Relaxed crystal structures

TaMoBeB (Amm2), relaxed in r2SCAN:
{"group": "Amm2", "cell": {"a": 3.217, "b": 3.229, "c": 8.741}, "sites": [["Ta", "2a", 0, 0, 0], ["Mo", "2b", 0.5, 0, 0.2979], ["Be", "2b", 0.5, 0, 0.5931], ["B", "2a", 0, 0, 0.7179]]}

Be5Al3B4H (R3m), no spin, relaxed in r2SCAN:
{"group": "R3m", "cell": {"a": 6.929, "c": 8.618}, "sites": [["Be", "3a", 0, 0, 0], ["Be", "3a", 0, 0, 0.4322], ["Be", "9b", 0.1666, 0.8334, 0.2809], ["Al", "9b", 0.1622, 0.8378, 0.7858], ["B", "3a", 0, 0, 0.6734], ["B", "9b", 0.1669, 0.8331, 0.0355], ["H", "3a", 0, 0, 0.8169]]}

Sc2Ir5BeB2 (P4/mbm), relaxed in r2SCAN:
{"group": "P4/mbm", "cell": {"a": 9.267, "c": 2.953}, "sites": [["Sc", "4g", 0.1767, 0.6767, 0], ["Be", "2a", 0, 0, 0], ["Ir", "8j", 0.0675, 0.2093, 0.5], ["Ir", "2c", 0, 0.5, 0.5], ["B", "4g", 0.6282, 0.1282, 0]]}

Ta2BeB3 (Fmmm), relaxed in r2SCAN:
{"group": "Fmmm", "cell": {"a": 6.349, "b": 10.982, "c": 6.506}, "sites": [["Ta", "8i", 0, 0, 0.2495], ["Ta", "8f", 0.25, 0.25, 0.25], ["Be", "8h", 0, 0.3336, 0], ["B", "8h", 0, 0.1627, 0], ["B", "16o", 0.2443, 0.0814, 0]]}

Ta3BeB5 (R32), relaxed in r2SCAN:
{"group": "R32", "cell": {"a": 5.452, "c": 9.784}, "sites": [["Ta", "9e", 0.6678, 0, 0.5], ["Be", "3a", 0, 0, 0], ["B", "6c", 0, 0, 0.3323], ["B", "9d", 0.3426, 0, 0]]}

Ta2MoBeB5 (C2), relaxed in r2SCAN:
{"group": "C2", "cell": {"a": 9.403, "b": 5.45, "c": 4.492, "beta": 134.08}, "sites": [["Ta", "4c", 0.8349, 0.6667, 0.5024], ["Mo", "2b", 0, 0.1677, 0.5], ["Be", "2a", 0, 0.0018, 0], ["B", "4c", 0.3323, -0.0009, -0.0032], ["B", "2a", 0, 0.3442, 0], ["B", "4c", 0.1725, 0.8277, 0.0033]]}

HfTa2BeB5 (C2), relaxed in r2SCAN:
{"group": "C2", "cell": {"a": 9.475, "b": 5.473, "c": 4.586, "beta": 133.47}, "sites": [["Ta", "4c", 0.834, 0.6667, 0.4989], ["Hf", "2b", 0, 0.1692, 0.5], ["Be", "2a", 0, -0.0003, 0], ["B", "4c", 0.3327, 0.0016, -0.0027], ["B", "2a", 0, 0.3446, 0], ["B", "4c", 0.1703, 0.829, -0.002]]}

Be4B (P4/nmm), relaxed in r2SCAN:
{"group": "P4/nmm", "origin": 2, "cell": {"a": 3.352, "c": 6.984}, "sites": [["Be", "2a", 0.75, 0.25, 0], ["Be", "4f", 0.75, 0.25, 0.3058], ["Be", "2c", 0.25, 0.25, 0.4814], ["B", "2c", 0.25, 0.25, 0.1699]]}

Ta6Be2B10H (P-62m), no spin, relaxed in r2SCAN:
{"group": "P-62m", "cell": {"a": 5.484, "c": 6.54}, "sites": [["Ta", "3f", 0.3431, 0, 0], ["Ta", "3g", 0.3361, 0, 0.5], ["Be", "2e", 0, 0, 0.2549], ["B", "4h", "1/3", "2/3", 0.2517], ["B", "6i", 0.655, 0, 0.2531], ["H", "1a", 0, 0, 0]]}

Ta3BeB5 (P-62m), relaxed in r2SCAN:
{"group": "P-62m", "cell": {"a": 5.453, "c": 3.26}, "sites": [["Ta", "3f", 0.3358, 0, 0], ["Be", "1b", 0, 0, 0.5], ["B", "2d", "1/3", "2/3", 0.5], ["B", "3g", 0.6568, 0, 0.5]]}

Ta3BeB5 (Amm2), relaxed in r2SCAN:
{"group": "Amm2", "cell": {"a": 3.257, "b": 3.151, "c": 16.372}, "sites": [["Ta", "2a", 0, 0, 0.556], ["Ta", "2a", 0, 0, 0.2213], ["Ta", "2a", 0, 0, 0.8845], ["Be", "2b", 0.5, 0, -0.0022], ["B", "2b", 0.5, 0, 0.112], ["B", "2b", 0.5, 0, 0.6665], ["B", "2b", 0.5, 0, 0.7758], ["B", "2b", 0.5, 0, 0.3304], ["B", "2b", 0.5, 0, 0.4384]]}
